Relaxed structures from a DFT study of these cases:
- the reaction O-H* + Hf(NMe2)4 → O-Hf(NMe2)3* + HNMe2 (Hf(NMe2)4 = tetrakis(dimethylamido)hafnium) at a full inhibitor layer of acetic acid (bound by AcOH + OH* → C2H3O2* + H2O; 6.7 per nm²), less one molecule per cell, on amorphous HfO2 with 6.7 OH per nm²
- the reaction [C2H3O2]* + Hf(NMe2)4 → NMe2* + [C2H3O2]Hf(NMe2)3* (Hf(NMe2)4 = tetrakis(dimethylamido)hafnium) at a full inhibitor layer of acetic acid (bound by AcOH + OH* → C2H3O2* + H2O; 6.7 per nm²), less one molecule per cell, on amorphous HfO2 with 6.7 OH per nm²
- tetrakis(dimethylamido)hafnium adsorbed on a full inhibitor layer of acetic acid (bound by AcOH + OH* → C2H3O2* + H2O; 6.7 per nm²), less one molecule per cell, on amorphous HfO2 with 6.7 OH per nm²
- tetrakis(dimethylamido)hafnium adsorbed on a full inhibitor layer of acetic acid (bound by AcOH + OH* → C2H3O2* + H2O; 6.7 per nm²) on amorphous HfO2 with 6.7 OH per nm²
- the reaction Hf(NMe2)4 → HfC8H24N4(H)* (in which the surface's O-H bond parts, with what it took from the surface in brackets; Hf(NMe2)4 = tetrakis(dimethylamido)hafnium) at a full inhibitor layer of acetic acid (bound by AcOH + OH* → C2H3O2* + H2O; 6.7 per nm²), less one molecule per cell, on amorphous HfO2 with 6.7 OH per nm²

They can include metastable forms and reference structures, such as a clean host or a free molecule. Learned potentials proposed many of the starting structures, and made any amorphous part.

A slab (C22H52Hf29N4O70), relaxed in r2SCAN+rVV10 with the first 49 atoms held:
177
Lattice="11.0452 0 0 -0.3012 10.8186 0 0 0 35" pbc="T T F"
H 3.936 6.808 6
O 4.147 7.473 6.655
H 0.503 1.544 7.021
H 2.618 3.776 7.005
O 1.034 0.885 7.479
O 1.971 3.436 7.627
H 6.892 8.544 7.691
O 1.544 9.102 7.869
O 9.528 8.735 8.066
Hf 3.057 7.979 8.209
H 4.377 10.627 8.22
O 2.018 6.307 8.3
O 4.565 9.685 8.311
O 6.901 8.257 8.61
Hf -0.088 9.996 8.559
O 10.165 4.413 8.75
Hf 2.333 1.742 8.914
O 4.261 1.958 8.916
Hf 1.026 4.792 8.981
H 6.879 6.044 8.958
O 9.872 0.572 9.287
O 6.962 5.309 9.578
O 7.571 2.533 9.751
Hf 8.725 8.243 9.782
O 1.72 0.124 9.932
Hf 5.617 9.168 10.042
O 1.548 3.061 10.13
Hf 8.717 4.309 10.109
O 3.958 7.954 10.117
Hf 5.618 2.347 10.356
O 9.403 6.454 10.389
O 10.53 9.066 10.431
O 5.564 0.263 10.567
Hf 8.797 1.012 10.78
O 7.66 9.826 10.836
O 0.983 5.385 10.872
O 5.046 4.194 10.951
O 6.887 7.56 10.973
O 9.74 2.813 11.216
Hf 6.206 5.764 11.69
O 1.466 8.172 11.661
Hf 0.733 10.249 11.7
Hf -0.152 6.857 11.828
Hf 0.517 3.438 11.92
O 7.726 4.499 11.956
O 4.279 2.079 12.061
O 6.846 1.814 12.203
Hf 3.387 7.977 12.179
O 5.192 9.052 12.168
O 9.983 0.188 12.221
O 1.005 1.499 12.322
O 4.173 6.111 12.334
O 10.298 5.017 12.567
O 2.8 10.156 12.555
Hf 5.208 0.304 12.659
Hf 4.003 3.998 12.667
O 9.391 8.085 12.791
Hf 7.387 8.68 12.787
O 2.122 3.894 13.307
O 6.754 6.825 13.473
O 6.689 10.462 13.514
Hf 7.347 3.119 13.69
O 5.589 4.106 13.739
O 0.405 9.895 13.688
Hf 10.757 1.074 13.947
O 0.409 6.826 13.907
O 8.794 1.725 14.226
O 3.004 8.074 14.235
O -0.063 3.121 14.253
O 4.332 0.334 14.536
Hf 10.205 5.09 14.539
Hf 2.201 10.07 14.63
O 8.252 4.632 14.766
Hf 10.105 8.592 14.851
O 7.935 8.764 14.872
O 1.612 1.204 15.017
Hf 7.953 0.132 15.214
O 6.498 1.814 15.25
Hf 1.814 3.292 15.29
O 9.647 10.573 15.288
O 3.231 5.314 15.445
Hf 7.364 6.594 15.41
Hf 1.836 6.837 15.379
O 9.413 6.723 15.452
O 0.74 5.024 15.808
O 0.981 8.659 15.769
O 5.61 7.92 16.05
O 3.823 2.843 16.056
Hf 4.917 1.183 16.252
O 5.865 10.11 16.284
O 6.191 5.305 16.382
O 3.031 10.356 16.668
C 5.599 8.933 16.753
Hf 4.452 4.693 16.858
O 9.668 8.734 17.081
O 8.236 0.672 17.328
O 1.113 2.725 17.271
H 8.933 4.319 17.283
O 7.866 7.43 17.471
O 1.985 7.014 17.565
H 0.749 0.106 17.72
C 2.839 0.065 17.752
C 8.786 8.253 17.811
H 10.357 6.005 17.889
O 6.216 1.328 18.035
H 1.099 9.339 18.036
C 7.43 1.033 18.224
O 4.001 6.283 18.161
C 5.269 8.88 18.219
O 3.51 0.975 18.268
C 1.638 3.26 18.292
H 7.606 3.776 18.305
O 2.566 4.102 18.251
C 8.648 4.08 18.311
H 4.184 8.888 18.323
C 1.236 10.395 18.27
C 2.861 6.767 18.425
O 5.296 3.83 18.644
H 5.646 7.956 18.647
H 9.292 3.274 18.66
H 5.651 9.759 18.732
H 8.209 5.976 18.754
C 10.204 5.779 18.946
H -0.128 5.009 19.231
N 8.828 5.271 19.182
C 8.768 8.71 19.249
H 1.14 10.615 19.332
H 7.881 9.322 19.398
H 10.394 6.663 19.547
H 9.654 9.299 19.475
C 7.928 1.098 19.644
H 0.098 2.451 19.567
C 1.123 2.811 19.637
H 8.976 0.816 19.707
C 5.458 3.656 19.867
C 2.573 7.077 19.861
H 8.703 7.867 19.938
H 1.755 1.984 19.964
H 7.785 2.105 20.028
H 1.652 7.644 19.972
H 4.16 2.016 20.165
H 7.325 0.437 20.27
H 3.413 7.612 20.302
H 1.205 3.607 20.375
H 2.489 6.123 20.387
O 6.504 4.061 20.463
H 3.511 3.569 20.634
C 4.41 2.952 20.665
H 7.016 8.387 21.204
H 5.276 8.126 21.319
Hf 7.942 5.284 21.423
H 0.555 6.177 21.467
H 4.721 2.793 21.694
H 10.723 4.656 21.699
C 6.237 7.947 21.826
H 6.907 2.33 22.013
N 9.567 6.381 22.049
N 6.467 6.538 22.043
H 10.412 8.324 22.031
C 10.835 5.68 22.074
H 4.426 6.061 22.344
C 9.71 7.703 22.612
H 8.751 8.219 22.643
N 8.158 3.811 22.837
C 5.4 5.966 22.847
H 6.207 8.502 22.776
C 7.476 2.533 22.915
H 5.578 4.905 23.035
H 8.193 1.71 23.06
H 0.185 5.603 23.098
H 10.101 7.66 23.64
H 6.784 2.501 23.772
H 5.319 6.469 23.822
C 8.893 4.014 24.077
H 9.337 5.006 24.114
H 9.69 3.266 24.204
H 8.221 3.914 24.943

A slab (C22H52Hf29N4O70), relaxed in r2SCAN+rVV10 with the first 49 atoms held:
177
Lattice="11.0452 0 0 -0.3012 10.8186 0 0 0 35" pbc="T T F"
H 3.936 6.808 6
O 4.147 7.473 6.655
H 0.503 1.544 7.021
H 2.618 3.776 7.005
O 1.034 0.885 7.479
O 1.971 3.436 7.627
H 6.892 8.544 7.691
O 1.544 9.102 7.869
O 9.528 8.735 8.066
Hf 3.057 7.979 8.209
H 4.377 10.627 8.22
O 2.018 6.307 8.3
O 4.565 9.685 8.311
O 6.901 8.257 8.61
Hf -0.088 9.996 8.559
O 10.165 4.413 8.75
Hf 2.333 1.742 8.914
O 4.261 1.958 8.916
Hf 1.026 4.792 8.981
H 6.879 6.044 8.958
O 9.872 0.572 9.287
O 6.962 5.309 9.578
O 7.571 2.533 9.751
Hf 8.725 8.243 9.782
O 1.72 0.124 9.932
Hf 5.617 9.168 10.042
O 1.548 3.061 10.13
Hf 8.717 4.309 10.109
O 3.958 7.954 10.117
Hf 5.618 2.347 10.356
O 9.403 6.454 10.389
O 10.53 9.066 10.431
O 5.564 0.263 10.567
Hf 8.797 1.012 10.78
O 7.66 9.826 10.836
O 0.983 5.385 10.872
O 5.046 4.194 10.951
O 6.887 7.56 10.973
O 9.74 2.813 11.216
Hf 6.206 5.764 11.69
O 1.466 8.172 11.661
Hf 0.733 10.249 11.7
Hf -0.152 6.857 11.828
Hf 0.517 3.438 11.92
O 7.726 4.499 11.956
O 4.279 2.079 12.061
O 6.846 1.814 12.203
Hf 3.387 7.977 12.179
O 5.192 9.052 12.168
O 9.988 0.191 12.22
O 1.009 1.503 12.327
O 4.171 6.112 12.335
O 10.298 5.017 12.566
O 2.798 10.154 12.554
Hf 5.21 0.305 12.657
Hf 4.002 3.998 12.663
O 9.393 8.086 12.793
Hf 7.388 8.678 12.787
O 2.123 3.903 13.315
O 6.753 6.825 13.47
O 6.692 10.463 13.507
Hf 7.345 3.119 13.688
O 5.589 4.114 13.728
O 0.404 9.896 13.69
O 0.409 6.824 13.909
Hf 10.761 1.076 13.951
O 8.798 1.728 14.222
O 2.997 8.073 14.24
O -0.061 3.123 14.26
O 4.323 0.338 14.527
Hf 10.202 5.092 14.538
Hf 2.197 10.067 14.63
O 8.249 4.632 14.769
Hf 10.097 8.592 14.86
O 7.934 8.767 14.87
O 1.61 1.211 15.028
Hf 7.955 0.135 15.205
O 6.493 1.816 15.228
Hf 1.814 3.302 15.297
O 9.648 10.574 15.295
Hf 7.358 6.583 15.409
Hf 1.829 6.838 15.388
O 3.216 5.304 15.487
O 9.409 6.724 15.451
O 0.728 5.026 15.816
O 0.97 8.657 15.778
O 5.604 7.934 16.026
O 3.832 2.851 16.079
Hf 4.916 1.187 16.239
O 5.87 10.125 16.262
O 6.173 5.298 16.365
C 5.592 8.947 16.727
O 3.027 10.358 16.661
Hf 4.447 4.694 16.897
O 9.619 8.726 17.114
O 8.229 0.695 17.314
O 1.173 2.763 17.304
H 9.003 4.306 17.264
O 7.839 7.38 17.463
O 1.967 7.011 17.576
H 0.754 0.109 17.716
C 2.843 0.06 17.752
C 8.735 8.22 17.827
H 10.441 5.965 17.884
O 6.212 1.373 18.011
H 1.096 9.342 18.038
C 7.423 1.064 18.206
O 3.996 6.316 18.169
C 5.249 8.904 18.186
O 3.527 0.958 18.275
C 1.713 3.25 18.339
H 7.704 3.73 18.302
C 8.744 4.044 18.294
O 2.658 4.077 18.325
H 4.165 8.882 18.277
C 1.237 10.397 18.269
C 2.854 6.794 18.434
H 9.405 3.239 18.613
H 5.647 7.995 18.62
O 5.413 3.968 18.719
H 5.603 9.796 18.696
H 8.269 5.916 18.787
C 10.276 5.776 18.948
N 8.919 5.221 19.181
H -0.028 5.054 19.286
C 8.662 8.663 19.268
H 1.139 10.619 19.33
H 7.835 9.368 19.355
H 10.411 6.693 19.515
C 7.914 1.121 19.627
H 0.191 2.371 19.589
H 9.582 9.16 19.571
H 8.961 0.834 19.696
C 1.199 2.773 19.673
C 5.572 3.723 19.928
C 2.584 7.159 19.861
H 8.433 7.838 19.945
H 1.863 1.973 20.006
H 7.774 2.127 20.012
H 1.57 7.526 19.993
H 4.292 2.042 20.088
H 7.304 0.461 20.248
H 3.3 7.92 20.182
H 5.854 6.656 20.329
H 1.24 3.569 20.413
H 2.757 6.279 20.482
O 6.593 4.152 20.565
C 4.563 2.917 20.678
H 3.662 3.529 20.766
H 5.921 8.23 21.138
C 5.893 7.141 21.309
Hf 8.21 5.171 21.462
H 0.893 5.625 21.512
H -0.094 7.925 21.541
H 4.922 2.649 21.669
H 4.947 6.914 21.825
H 7.187 2.271 22.036
N 9.948 6.125 22.052
N 7.03 6.693 22.08
H 9.295 8.115 22.136
H -0.073 4.293 22.178
C 0.121 5.366 22.251
C 10.207 7.532 22.254
C 7.76 2.441 22.943
N 8.397 3.745 22.928
H 8.499 1.629 23.037
H 0.557 5.555 23.245
H 10.612 7.724 23.261
H 7.107 8.382 23.349
C 7.05 7.284 23.4
H 7.072 2.345 23.797
H 7.913 6.93 23.966
H 6.141 7.032 23.967
C 9.048 3.962 24.209
H 9.502 4.95 24.253
H 9.834 3.213 24.396
H 8.325 3.878 25.034

A slab (C22H52Hf29N4O70), relaxed in r2SCAN+rVV10 with the first 49 atoms held:
177
Lattice="11.0452 0 0 -0.3012 10.8186 0 0 0 35" pbc="T T F"
H 3.936 6.808 6
O 4.147 7.473 6.655
H 0.503 1.544 7.021
H 2.618 3.776 7.005
O 1.034 0.885 7.479
O 1.971 3.436 7.627
H 6.892 8.544 7.691
O 1.544 9.102 7.869
O 9.528 8.735 8.066
Hf 3.057 7.979 8.209
H 4.377 10.627 8.22
O 2.018 6.307 8.3
O 4.565 9.685 8.311
O 6.901 8.257 8.61
Hf -0.088 9.996 8.559
O 10.165 4.413 8.75
Hf 2.333 1.742 8.914
O 4.261 1.958 8.916
Hf 1.026 4.792 8.981
H 6.879 6.044 8.958
O 9.872 0.572 9.287
O 6.962 5.309 9.578
O 7.571 2.533 9.751
Hf 8.725 8.243 9.782
O 1.72 0.124 9.932
Hf 5.617 9.168 10.042
O 1.548 3.061 10.13
Hf 8.717 4.309 10.109
O 3.958 7.954 10.117
Hf 5.618 2.347 10.356
O 9.403 6.454 10.389
O 10.53 9.066 10.431
O 5.564 0.263 10.567
Hf 8.797 1.012 10.78
O 7.66 9.826 10.836
O 0.983 5.385 10.872
O 5.046 4.194 10.951
O 6.887 7.56 10.973
O 9.74 2.813 11.216
Hf 6.206 5.764 11.69
O 1.466 8.172 11.661
Hf 0.733 10.249 11.7
Hf -0.152 6.857 11.828
Hf 0.517 3.438 11.92
O 7.726 4.499 11.956
O 4.279 2.079 12.061
O 6.846 1.814 12.203
Hf 3.387 7.977 12.179
O 5.192 9.052 12.168
O 9.989 0.19 12.211
O 1.014 1.501 12.324
O 4.18 6.099 12.353
O 10.27 5.014 12.541
O 2.8 10.131 12.573
Hf 5.232 0.318 12.718
Hf 3.992 3.983 12.655
O 9.403 8.103 12.785
Hf 7.407 8.696 12.762
O 2.131 3.932 13.333
O 6.766 6.828 13.436
O 6.741 10.452 13.51
Hf 7.362 3.068 13.67
O 0.39 9.903 13.691
O 5.564 4.111 13.787
O 0.418 6.789 13.889
Hf 10.749 1.069 13.951
O 8.786 1.718 14.215
O -0.078 3.122 14.194
O 3.004 8.015 14.25
O 4.236 0.415 14.534
Hf 10.137 5.064 14.51
Hf 2.192 10.086 14.64
O 8.163 4.626 14.82
Hf 10.106 8.607 14.858
O 7.924 8.752 14.875
O 1.559 1.199 15.034
O 6.376 1.695 14.998
H 5.662 4.843 15.15
Hf 7.928 0.142 15.28
Hf 1.774 3.319 15.316
O 9.377 6.735 15.336
O 9.625 10.573 15.326
Hf 7.36 6.67 15.356
Hf 1.805 6.794 15.38
O 0.979 8.633 15.741
O 0.625 5.013 15.795
O 3.08 5.123 15.751
O 5.605 7.839 15.924
O 5.812 5.314 16.045
O 5.668 10.026 16.04
Hf 4.962 1.183 16.3
O 3.672 2.754 16.269
C 5.515 8.88 16.591
O 3.014 10.427 16.684
O 8.127 2.173 16.843
O 9.721 8.498 17.128
O 0.941 2.781 17.223
O 6.094 3.04 17.24
Hf 4.359 4.464 17.176
C 7.406 3.067 17.287
O 7.827 7.299 17.374
H 0.675 0.125 17.55
O 7.788 10.535 17.474
H 9.083 4.338 17.581
O 1.739 7.026 17.566
C 2.759 0.08 17.771
C 8.876 7.899 17.811
H 0.985 9.355 17.877
C 8.085 4.202 18
H 7.532 5.133 17.958
O 6.179 0.695 18.117
C 5.266 8.758 18.061
O 3.667 6.156 18.243
C 1.111 10.4 18.152
C 7.324 0.209 18.342
H 4.895 7.767 18.268
O 3.396 0.937 18.396
C 1.206 2.98 18.424
C 2.639 6.885 18.417
H 6.243 8.827 18.542
H 4.633 9.544 18.459
O 2.24 3.644 18.797
H 10.509 1.869 18.929
H 8.207 3.932 19.054
H 0.922 10.587 19.206
H 6.266 5.794 19.271
C 9.062 7.82 19.303
C 0.269 2.396 19.437
H 0.589 5.412 19.429
H 4.976 2.132 19.496
N 4.795 4.239 19.542
H 9.25 6.777 19.567
H 9.898 8.435 19.628
H 6.499 2.949 19.723
C 2.543 7.615 19.724
H 1.671 8.26 19.748
C 7.802 0.246 19.77
H 8.145 8.114 19.815
H 3.448 8.201 19.883
H 8.4 10.468 19.9
H 8.035 1.285 20.019
C 5.44 2.992 19.972
C 5.589 5.39 20.033
H 0.834 1.723 20.083
H 10.915 3.18 20.078
H 4.947 6.214 20.342
H 6.711 10.741 20.449
C 0.368 5.519 20.491
H 2.482 6.878 20.529
H 4.269 0.708 20.746
H 10.423 5.067 20.682
H 0.244 6.59 20.699
Hf 3.065 3.785 20.892
H 6.191 5.099 20.899
H 5.397 2.872 21.074
H 2.517 10.642 21.201
N 1.387 4.937 21.338
C 3.483 0.652 21.494
N 2.746 1.893 21.602
H 1.03 0.897 22.345
H 3.602 6.522 22.3
H 3.932 0.37 22.461
C 1.695 1.739 22.596
N 4.053 4.485 22.575
H 1.078 2.635 22.667
C 1.016 5.206 22.72
H 5.23 6.219 22.928
H 0.949 6.288 22.915
H 0.025 4.783 22.953
C 4.184 5.873 22.957
H 4.631 2.596 23.294
H 1.741 4.78 23.412
C 4.76 3.654 23.527
H 5.842 3.87 23.542
H 2.111 1.532 23.594
H 3.824 6.04 23.985
H 4.394 3.82 24.554

A slab (C22H52Hf29N4O70), relaxed in r2SCAN+rVV10 with the first 49 atoms held:
177
Lattice="11.0452 0 0 -0.3012 10.8186 0 0 0 35" pbc="T T F"
H 3.936 6.808 6
O 4.147 7.473 6.655
H 0.503 1.544 7.021
H 2.618 3.776 7.005
O 1.034 0.885 7.479
O 1.971 3.436 7.627
H 6.892 8.544 7.691
O 1.544 9.102 7.869
O 9.528 8.735 8.066
Hf 3.057 7.979 8.209
H 4.377 10.627 8.22
O 2.018 6.307 8.3
O 4.565 9.685 8.311
O 6.901 8.257 8.61
Hf -0.088 9.996 8.559
O 10.165 4.413 8.75
Hf 2.333 1.742 8.914
O 4.261 1.958 8.916
Hf 1.026 4.792 8.981
H 6.879 6.044 8.958
O 9.872 0.572 9.287
O 6.962 5.309 9.578
O 7.571 2.533 9.751
Hf 8.725 8.243 9.782
O 1.72 0.124 9.932
Hf 5.617 9.168 10.042
O 1.548 3.061 10.13
Hf 8.717 4.309 10.109
O 3.958 7.954 10.117
Hf 5.618 2.347 10.356
O 9.403 6.454 10.389
O 10.53 9.066 10.431
O 5.564 0.263 10.567
Hf 8.797 1.012 10.78
O 7.66 9.826 10.836
O 0.983 5.385 10.872
O 5.046 4.194 10.951
O 6.887 7.56 10.973
O 9.74 2.813 11.216
Hf 6.206 5.764 11.69
O 1.466 8.172 11.661
Hf 0.733 10.249 11.7
Hf -0.152 6.857 11.828
Hf 0.517 3.438 11.92
O 7.726 4.499 11.956
O 4.279 2.079 12.061
O 6.846 1.814 12.203
Hf 3.387 7.977 12.179
O 5.192 9.052 12.168
O 9.992 0.191 12.21
O 1.016 1.504 12.327
O 4.182 6.098 12.354
O 10.27 5.012 12.539
O 2.798 10.13 12.573
Hf 5.234 0.318 12.718
Hf 3.994 3.982 12.657
O 9.404 8.104 12.783
Hf 7.407 8.695 12.762
O 2.135 3.937 13.342
O 6.768 6.825 13.435
O 6.745 10.453 13.505
Hf 7.36 3.067 13.67
O 0.389 9.906 13.692
O 5.561 4.11 13.794
O 0.417 6.786 13.889
Hf 10.747 1.07 13.951
O 8.786 1.718 14.212
O -0.078 3.123 14.198
O 3 8.015 14.251
O 4.232 0.415 14.531
Hf 10.136 5.065 14.508
Hf 2.19 10.084 14.641
O 8.161 4.625 14.817
Hf 10.103 8.606 14.856
O 7.923 8.752 14.873
O 1.552 1.205 15.044
O 6.374 1.688 14.988
H 5.655 4.839 15.164
Hf 7.928 0.139 15.278
Hf 1.772 3.319 15.32
O 9.373 6.733 15.333
O 9.624 10.573 15.326
Hf 7.355 6.662 15.356
Hf 1.804 6.794 15.384
O 0.974 8.632 15.737
O 0.619 5.012 15.801
O 3.076 5.132 15.778
O 5.603 7.838 15.902
O 5.665 10.024 16.029
O 5.809 5.311 16.059
Hf 4.964 1.182 16.294
O 3.679 2.755 16.262
C 5.513 8.876 16.574
O 3.014 10.434 16.685
O 8.128 2.15 16.831
O 9.719 8.491 17.128
O 6.1 3.026 17.228
Hf 4.352 4.458 17.196
O 1.009 2.811 17.27
C 7.411 3.052 17.268
H 9.057 4.38 17.449
O 7.824 7.295 17.371
O 7.777 10.52 17.473
H 0.669 0.13 17.558
O 1.761 7.052 17.564
C 2.755 0.07 17.778
C 8.877 7.885 17.809
H 0.976 9.347 17.832
C 8.108 4.195 17.952
H 7.524 5.105 17.99
C 5.264 8.747 18.043
O 6.171 0.687 18.116
C 1.104 10.382 18.14
H 4.887 7.758 18.246
C 7.312 0.192 18.341
O 3.652 6.144 18.297
O 3.386 0.919 18.419
C 2.642 6.904 18.433
H 4.637 9.535 18.445
C 1.344 2.978 18.457
H 6.241 8.806 18.525
O 2.398 3.638 18.789
H 10.657 1.894 19.047
H 8.346 3.896 18.978
H 6.337 5.891 19.243
H 0.912 10.531 19.2
C 9.081 7.777 19.297
H 0.698 5.367 19.391
H 5.121 2.189 19.504
C 0.475 2.364 19.512
N 4.916 4.295 19.541
H 9.313 6.736 19.53
H 9.899 8.412 19.631
H 6.635 3.026 19.736
C 2.546 7.673 19.719
H 1.653 8.288 19.738
C 7.788 0.219 19.769
H 8.159 8.021 19.827
H 3.43 8.302 19.829
H 8.344 10.385 19.91
H 8.096 1.243 19.999
C 5.573 3.058 19.979
C 5.687 5.468 20.016
H 1.075 1.633 20.054
H 0.171 3.11 20.243
H 5.029 6.275 20.337
C 0.469 5.496 20.45
H 6.677 10.781 20.454
H 10.539 5.017 20.645
H 0.31 6.568 20.627
H 2.536 6.967 20.552
H 4.403 0.759 20.722
Hf 3.208 3.844 20.902
H 6.313 5.194 20.872
H 5.527 2.939 21.081
H 2.656 10.71 21.216
N 1.502 4.971 21.317
C 3.642 0.709 21.495
N 2.924 1.957 21.635
H 3.703 6.603 22.275
H 4.118 0.414 22.445
H 1.199 0.984 22.388
C 1.89 1.804 22.645
N 4.176 4.574 22.581
C 1.115 5.267 22.689
H 1.296 2.712 22.752
H 1.009 6.353 22.849
H 0.136 4.82 22.931
C 4.29 5.969 22.943
H 5.332 6.326 22.912
H 4.774 2.703 23.327
H 1.849 4.888 23.397
C 4.89 3.765 23.547
H 2.321 1.563 23.629
H 5.969 3.995 23.561
H 3.924 6.148 23.967
H 4.52 3.941 24.571
